Relaxed surfaces of SnHfO4 (Pmmm)

Miller indices refer to the conventional cell with roughly a = 20.4 Å, b = 6.8 Å, c = 3.2 Å. A slab's termination, or an adsorbate's site, needn't be the most stable one. Unless it was free, the lattice is the bulk crystal's, which may come from another functional.

A (100) slab (6 Hf, 24 O and 6 Sn atoms), relaxed in r2SCAN with the first 22 atoms held:
36
Lattice="3.2099 0 0 0 6.7919 0 0 0 34.6228" pbc="T T F"
Sn 1.605 0 12.163
O 1.605 2.076 12.172
Sn 0 3.396 12.173
O 1.605 4.716 12.172
O 0 0 13.48
O 0 3.396 14.232
Hf 0 0 15.571
O 1.605 1.322 15.57
Hf 1.605 3.396 15.564
O 1.605 5.47 15.57
O 0 3.396 16.9
O 0 0 17.657
Hf 1.605 0 18.992
O 1.605 2.073 18.992
Hf 0 3.396 18.992
O 1.605 4.719 18.992
O 0 0 20.326
O 0 3.396 21.084
Hf 0 0 22.412
O 1.605 1.322 22.413
Hf 1.605 3.396 22.42
O 1.605 5.47 22.413
O 0 3.396 7.496
O 1.605 1.256 8.634
O 1.605 5.536 8.634
Sn 1.605 3.396 8.663
Sn 0 0 8.862
O 0 3.396 10.112
O 0 0 10.857
O 0 3.396 23.755
O 0 0 24.495
Sn 0 3.396 25.749
Sn 1.605 0 25.97
O 1.605 2.139 25.979
O 1.605 4.653 25.979
O 0 0 27.137

A (311) slab (24 Hf, 96 O and 24 Sn atoms), relaxed in r2SCAN:
144
Lattice="7.5122 0 0 -3.3974 22.1547 0 0 0 24.6693" pbc="T T F"
O 5.861 2.919 7.542
O 1.565 12.447 7.53
O -1.506 16.207 7.495
O 2.936 20.076 7.524
O -1.98 21.43 7.507
O 3.263 1.568 7.572
O 0.197 5.172 7.606
O 2.747 6.507 7.62
O 4.642 8.704 7.576
O -0.404 10.293 7.596
O 4.044 14.032 7.56
O 0.967 17.838 7.569
Hf 4.278 15.839 8.327
Hf 0.287 16.178 8.327
Sn 1.561 1.044 8.423
Sn 5.068 1.358 8.432
Hf 2.913 8.321 8.411
Hf -1.073 8.645 8.392
Hf -0.162 12.104 8.376
Hf 3.355 12.383 8.366
Sn 1.229 19.62 8.394
Sn -2.783 19.865 8.4
Sn 6 4.684 8.469
Sn 1.995 4.911 8.46
O 2.221 15.597 9.029
O 4.128 17.925 9.04
O 7.032 0.805 9.103
O 1.366 3.019 9.142
O 0.858 8.08 9.121
O 2.735 10.369 9.101
O 5.287 11.838 9.085
O -0.335 14.142 9.057
O -0.818 19.361 9.078
O 1.045 21.588 9.09
O 3.952 4.412 9.151
O 5.798 6.63 9.157
O 5.833 9.129 10.227
O 0.185 11.438 10.217
O 2.747 12.865 10.19
O 4.622 15.181 10.165
O -0.318 16.618 10.168
O 1.884 0.364 10.3
O 4.465 1.777 10.322
O 6.327 3.998 10.349
O 1.385 5.408 10.342
O 3.256 7.7 10.265
O 1.558 18.885 10.255
O 4.125 20.293 10.279
Hf -0.977 14.711 10.909
Hf 2.653 14.851 10.899
Sn -0.368 18.54 10.942
Sn 7.471 0.046 11.01
Hf 5.166 7.251 11.018
Hf 1.286 7.391 11.01
Hf 2.094 10.957 10.951
Hf 5.729 11.119 10.953
Sn 3.458 18.465 10.95
Sn 0.385 22.123 11.017
Sn 0.712 3.605 11.061
Sn 4.4 3.693 11.063
O 2.703 16.727 11.747
O -2.202 18.098 11.749
O 1.329 9.277 11.839
O 3.926 10.687 11.831
O -1.739 13.01 11.782
O 0.855 14.412 11.77
O -0.367 20.393 11.799
O 2.235 21.765 11.81
O -0.048 1.892 11.855
O 2.561 3.272 11.88
O 4.4 5.559 11.878
O -0.518 6.966 11.894
O -1.183 10.328 12.838
O 1.414 11.737 12.83
O 3.261 14.048 12.776
O -1.657 15.455 12.791
O 0.182 17.742 12.789
O 2.791 19.122 12.814
O 3.11 0.621 12.871
O 4.945 2.916 12.92
O 0.041 4.287 12.922
O 1.889 6.602 12.899
O 4.483 8.004 12.887
O -2.889 21.404 12.859
Sn -1.657 17.321 13.606
Sn 2.031 17.409 13.608
Sn 3.111 2.474 13.727
Sn 6.797 2.549 13.719
Hf 4.527 9.896 13.716
Hf 0.649 10.057 13.718
Hf 1.458 13.623 13.659
Hf 5.09 13.763 13.651
Sn -1.039 21.046 13.653
Sn 2.784 20.968 13.659
Hf 0.09 6.163 13.77
Hf 3.72 6.303 13.76
O 1.358 15.606 14.327
O 3.929 17.016 14.32
O -1.722 19.237 14.348
O 6.13 0.721 14.39
O 1.186 2.129 14.414
O 4.422 11.886 14.442
O -0.512 13.314 14.404
O 0.859 20.65 14.369
O 3.062 4.396 14.501
O 5.633 5.833 14.504
O -0.003 8.15 14.479
O 2.558 9.576 14.452
O 1.885 12.934 15.548
O 4.457 14.384 15.512
O -1.209 16.602 15.518
O 1.377 17.995 15.527
O 3.561 1.653 15.591
O 6.127 3.089 15.629
O 0.523 5.417 15.64
O 3.079 6.872 15.612
O 4.968 9.176 15.584
O 0.008 10.645 15.568
O 3.223 20.209 15.566
O -1.7 21.581 15.58
Sn 0.749 16.104 16.21
Sn 4.255 16.33 16.2
Sn -2.325 19.657 16.238
Sn 1.182 19.97 16.247
Sn 5.526 1.149 16.27
Sn 1.514 1.394 16.275
Hf 2.456 4.836 16.342
Hf 5.977 5.175 16.343
Hf -0.612 8.632 16.304
Hf 2.905 8.911 16.293
Hf 3.816 12.369 16.277
Hf -0.17 12.693 16.258
O -0.003 14.507 17.049
O 7.32 0.938 17.146
O 1.776 3.176 17.1
O 6.211 6.982 17.11
O 1.178 8.567 17.139
O 3.147 10.721 17.073
O 5.613 12.31 17.093
O 2.547 15.843 17.064
O 4.394 18.095 17.127
O -0.52 19.446 17.097
O 4.249 4.807 17.174
O 1.326 21.739 17.162

A (100) slab (6 Hf, 24 O and 6 Sn atoms), relaxed in r2SCAN with the first 22 atoms held:
36
Lattice="3.2099 0 0 0 6.7919 0 0 0 34.6208" pbc="T T F"
Sn 0 0 12.175
O 1.605 1.318 12.175
Sn 1.605 3.396 12.175
O 1.605 5.473 12.175
O 0 3.396 13.48
O 0 0 14.23
Sn 1.605 0 15.532
O 1.605 2.076 15.541
Sn 0 3.396 15.542
O 1.605 4.716 15.541
O 0 0 16.849
O 0 3.396 17.601
Hf 0 0 18.94
O 1.605 1.322 18.939
Hf 1.605 3.396 18.933
O 1.605 5.47 18.939
O 0 3.396 20.269
O 0 0 21.026
Hf 1.605 0 22.361
O 1.605 2.073 22.361
Hf 0 3.396 22.361
O 1.605 4.719 22.361
O 0 0 7.5
O 1.605 2.141 8.645
O 1.605 4.651 8.645
Sn 1.605 0 8.668
Sn 0 3.396 8.874
O 0 0 10.114
O 0 3.396 10.871
O 0 0 23.722
O 0 3.396 24.407
Hf 0 0 25.679
O 1.605 1.262 25.936
Hf 1.605 3.396 25.943
O 1.605 5.529 25.936
O 0 3.396 27.076

A (310) slab (18 Hf, 72 O and 18 Sn atoms), relaxed in r2SCAN with the first 48 atoms held:
108
Lattice="3.2099 0 0 0 28.8131 0 0 0 28.9243" pbc="T T F"
O 1.605 0.915 11.819
O 1.605 5.736 11.802
O 1.605 10.556 11.782
O 1.605 15.359 11.779
O 1.605 20.14 11.798
O 1.605 24.922 11.82
O 0 3.322 12.346
O 0 8.146 12.324
O 0 12.969 12.302
O 0 17.754 12.32
O 0 22.532 12.344
O 0 27.315 12.363
Hf 1.605 12.027 13.244
Sn 1.605 16.834 13.24
Hf 1.605 2.377 13.29
Hf 1.605 7.202 13.267
Sn 1.605 21.609 13.267
Sn 1.605 26.384 13.294
O 0 1.435 14.232
O 0 6.258 14.211
O 0 11.083 14.189
O 0 15.902 14.172
O 0 20.686 14.191
O 0 25.463 14.215
O 1.605 8.668 14.733
O 1.605 13.49 14.716
O 1.605 18.295 14.715
O 1.605 23.078 14.736
O 1.605 3.848 14.752
O 1.605 27.859 14.756
Sn 0 19.228 15.648
Hf 0 4.784 15.686
Hf 0 9.604 15.668
Hf 0 14.423 15.651
Sn 0 24.01 15.668
Sn 0 28.792 15.688
O 1.605 0.912 16.622
O 1.605 5.718 16.621
O 1.605 10.539 16.604
O 1.605 15.359 16.584
O 1.605 20.162 16.581
O 1.605 24.943 16.601
O 0 8.124 17.148
O 0 12.949 17.126
O 0 17.772 17.104
O 0 22.557 17.122
O 0 27.335 17.146
O 0 3.305 17.165
O 0 7.872 7.439
O 0 12.721 7.399
O 0 17.493 7.439
O 0 3.071 7.465
O 0 22.288 7.465
O 0 27.035 7.498
Hf 1.605 7.308 8.437
Sn 1.605 12.133 8.436
Hf 1.605 2.484 8.455
Sn 1.605 16.901 8.473
Sn 1.605 21.683 8.496
Hf 1.605 26.46 8.496
O 0 1.29 9.316
O 0 6.127 9.32
O 0 11.008 9.322
O 0 15.778 9.327
O 0 20.543 9.326
O 0 25.276 9.339
O 1.605 3.801 9.94
O 1.605 8.661 9.9
O 1.605 13.466 9.955
O 1.605 18.243 9.987
O 1.605 22.982 10.036
O 1.605 27.792 9.97
Hf 0 -0.003 10.872
Hf 0 4.813 10.861
Hf 0 9.634 10.858
Sn 0 14.437 10.858
Sn 0 19.223 10.871
Sn 0 23.997 10.886
Sn 1.605 21.636 18.016
Sn 1.605 2.364 18.082
Hf 1.605 7.202 18.118
Hf 1.605 12.039 18.083
Hf 1.605 16.865 18.058
Sn 1.605 26.403 18.052
O 0 20.654 18.942
O 0 25.419 18.941
O 0 1.385 18.976
O 0 6.188 19.004
O 0 11.031 19.001
O 0 15.853 18.968
O 1.605 3.7 19.618
O 1.605 13.352 19.623
O 1.605 18.161 19.61
O 1.605 22.945 19.569
O 1.605 27.721 19.603
O 1.605 8.526 19.655
Sn 0 24.064 20.436
Sn 0 0.024 20.467
Sn 0 4.813 20.483
Hf 0 9.725 20.499
Hf 0 14.553 20.471
Hf 0 19.364 20.46
O 1.605 19.966 21.433
O 1.605 0.6 21.511
O 1.605 5.389 21.532
O 1.605 10.324 21.486
O 1.605 15.152 21.455
O 1.605 24.636 21.479
